Relaxed crystal structures

Sn2(BF4)F3 (Ccc2), relaxed in r2SCAN+rVV10:
{"group": "Ccc2", "cell": {"a": 13.177, "b": 7.014, "c": 6.348}, "sites": [["Sn", "8d", 0.0973, 0.2398, 0.5], ["F", "4a", 0, 0, 0.5482], ["F", "8d", -0.0216, 0.3176, 0.2862], ["B", "4c", 0.25, 0.25, -0.0252], ["F", "8d", 0.2076, 0.1064, 0.8456], ["F", "8d", 0.1743, 0.3313, 0.0987]]}

Sn2(BF4)F3 (Cc), relaxed in r2SCAN+rVV10:
{"group": "Cc", "cell": {"a": 13.348, "b": 6.998, "c": 6.219, "beta": 86.85}, "sites": [["Sn", "4a", 0, 0.2115, 0], ["Sn", "4a", 0.1904, 0.2673, 0.4598], ["B", "4a", 0.348, 0.1856, -0.0021], ["F", "4a", 0.0764, 0.3073, 0.718], ["F", "4a", 0.0945, 0.0326, 0.4072], ["F", "4a", 0.1231, 0.3333, 0.1491], ["F", "4a", 0.2997, 0.2839, 0.8397], ["F", "4a", 0.2801, 0.0586, 0.1077], ["F", "4a", 0.3819, 0.3184, 0.1467], ["F", "4a", 0.4294, 0.0802, 0.9072]]}

ScSn2F7 (Cmcm), relaxed in r2SCAN+rVV10:
{"group": "Cmcm", "cell": {"a": 10.034, "b": 9.356, "c": 7.587}, "sites": [["Sc", "4a", 0, 0, 0], ["Sn", "8g", 0.1726, 0.3249, 0.25], ["F", "4c", 0, 0.9218, 0.25], ["F", "8f", 0, 0.3648, 0.088], ["F", "16h", 0.1458, 0.1357, 0.0766]]}

Sn2(BF4)F3 (P1), relaxed in r2SCAN+rVV10:
{"group": "P1", "cell": {"a": 7.893, "b": 6.788, "c": 6.355, "alpha": 76.74, "beta": 80.02, "gamma": 59.36}, "sites": [["Sn", "1a", 0, 0.2115, 0], ["Sn", "1a", -0.0278, 0.7653, 0.5172], ["Sn", "1a", 0.3364, 0.0377, 0.523], ["Sn", "1a", 0.3806, 0.4714, 0.9961], ["B", "1a", 0.6479, 0.8435, 1.0125], ["B", "1a", 0.6995, 0.4011, 0.5103], ["F", "1a", 0.0804, 0.3346, 0.6705], ["F", "1a", 0.1569, 0.6323, 0.2388], ["F", "1a", 0.1335, 0.9656, 0.422], ["F", "1a", 0.2484, 0.9095, 0.8442], ["F", "1a", 0.2183, 0.2701, 0.0775], ["F", "1a", 0.2043, 0.5973, 0.7281], ["F", "1a", 0.557, 1.0056, 0.8289], ["F", "1a", 0.5913, 0.345, 0.4097], ["F", "1a", 0.52, 0.7734, 0.1374], ["F", "1a", 0.5702, 0.6052, 0.6059], ["F", "1a", 0.7098, 0.9413, 0.1307], ["F", "1a", 0.7943, 0.2197, 0.6816], ["F", "1a", 0.8177, 0.6482, 0.9342], ["F", "1a", 0.8364, 0.4418, 0.3664]]}

Sn2(BF4)F3 (C2/m), relaxed in r2SCAN+rVV10:
{"group": "C2/m", "cell": {"a": 13.804, "b": 9.928, "c": 4.452, "beta": 102.82}, "sites": [["Sn", "8j", 0.1151, 0.2102, 0.2885], ["B", "4i", 0.297, 0, 0.101], ["F", "4i", 0.0885, 0, 0.2738], ["F", "4i", 0.302, 0, 0.4168], ["F", "4i", 0.3906, 0, 1.0384], ["F", "8j", 0.0482, 0.2089, 0.7916], ["F", "8j", 0.2428, 0.1152, 0.9713]]}

Sn2(BF4)F3 (Ima2), relaxed in r2SCAN+rVV10:
{"group": "Ima2", "cell": {"a": 9.885, "b": 13.793, "c": 4.479}, "sites": [["Sn", "8c", 0.0408, 0.1372, 0], ["B", "4b", 0.25, 0.5343, 0.0141], ["F", "4b", 0.25, 0.1668, 0.0065], ["F", "4b", 0.25, 0.5303, 0.7032], ["F", "4b", 0.25, 0.6288, 0.1162], ["F", "8c", 0.0411, 0.2042, 0.5667], ["F", "8c", 0.1338, 0.0154, 0.619]]}

Sn2(BF4)F3 (C2), relaxed in r2SCAN+rVV10:
{"group": "C2", "cell": {"a": 16.895, "b": 4.487, "c": 9.144, "beta": 112.24}, "sites": [["Sn", "4c", 0.1988, 0.5105, 0.6956], ["Sn", "4c", 0.4154, 0.5, 0.1021], ["F", "4c", 0.2904, 0.509, 0.9286], ["F", "4c", 0.1581, 0.0749, 0.7475], ["F", "4c", 0.381, 0.0732, 0.1619], ["B", "4c", 0.3823, 0.007, 0.7358], ["F", "4c", 0.3755, 0.6973, 0.7295], ["F", "4c", 0.4353, 0.1061, 0.6618], ["F", "4c", 0.2986, 0.1257, 0.6605], ["F", "4c", 0.4148, 0.0984, 0.8954]]}

Sn2(BF4)ClF2 (C2/m), relaxed in r2SCAN+rVV10:
{"group": "C2/m", "cell": {"a": 13.625, "b": 10.263, "c": 4.763, "beta": 105.33}, "sites": [["Sn", "8j", 0.117, 0.2478, 0.272], ["B", "4i", 0.3161, 0, 0.1108], ["Cl", "4i", 0.1005, 0, 0.3522], ["F", "4i", 0.3574, 0, 0.4098], ["F", "4i", 0.3954, 0, 0.9723], ["F", "8j", 0.0482, 0.2444, 0.8051], ["F", "8j", 0.2432, 0.3871, 0.9751]]}

SnClF (Pnma), relaxed in r2SCAN:
{"group": "Pnma", "cell": {"a": 6.132, "b": 4.354, "c": 10.5}, "sites": [["Sn", "4c", 0.2112, 0.25, 0.0833], ["Cl", "4c", 0.3939, 0.25, 0.8687], ["F", "4c", 0.8983, 0.25, 0.977]]}
